Crystal record: Bi4As2TeSe3 (Cm)

Bi4As2TeSe3 was derived from Bi2AsS2 (C2/m; itself a constructed crystal) by replacing 75% of the S by Se in an ordered pattern, then replacing S by Te.

How was it computed?
The geometry is from r2SCAN (our DFT code, 500 eV cutoff) under symmetry constraints. Single-point runs followed with the hybrid HSE06 (VASP). Values from PBEsol (our DFT code) and the machine-learned potential MACE-MPA-0 follow a separate relaxation.

Computing times, on virtual CPUs of a shared AMD EPYC server
Method | k-points | One run
r2SCAN (our DFT code) | 7×7×2 | 3.1 min on 1 CPU
PBEsol (our DFT code) | 7×7×2 | 1.7 min on 1 CPU
MS2 (GPAW) | 7×7×2 | not given
HISS (our DFT code) | 5×5×2 | 3.6 min on 2 CPUs
HSE06 (VASP) | 5×5×2 | not given
MACE-MPA-0 | n/a | under 1 s on 1 CPU
One run is the wall time to compute the 10-atom cell from scratch, at fixed geometry with those k-points, plus any analysis of its bands, orbitals and charges, which differs between methods. Semilocal runs correct the energies, forces and stresses of HISS (our DFT code) and HSE06 (VASP) for a coarse k-mesh, and a single run's time leaves them out.

Spin-orbit coupling is left out of the properties listed below, though the crystal holds Bi and Te. The HSE06 k-mesh is coarse, which can put its gap about 0.05 eV off.

What does the calculation predict?
Property | r2SCAN | HSE06 | PBEsol | MACE-MPA-0
Band gap (eV) | 0.21 | 0.38 | 0.00 | n/a
Formation energy (eV/atom) | −0.228 | n/a | −0.182 | −0.206
Volume per atom (Å³) | 29.97 | n/a | 27.74 | 30.16
Bulk modulus (GPa) | n/a | n/a | 36 | 24
Shear modulus (GPa) | n/a | n/a | 19 | 13
Debye temperature from elasticity (K) | n/a | n/a | 169 | 140

What is known of its stability?
At 0 K, r2SCAN finds no imaginary vibration at the zone centre.

Where are the atoms?
Monoclinic, Cm (No. 8), with a = 11.566 Å, b = 4.191 Å, c = 13.427 Å, β = 112.9°
Se 2a (0.6698, 0, 0.5785), 2a (0.5185, 0, 0.2322), 2a (0.4808, 0, 0.7734)
Te 2a (0.3457, 0, 0.4144)
As 2a (0.8868, 0, 0.9909), 2a (0.1040, 0, 0.0062)
Bi 2a (0.9137, 0, 0.6109), 2a (0.0885, 0, 0.3967), 2a (0.7054, 0, 0.1543), 2a (0.2870, 0, 0.8425)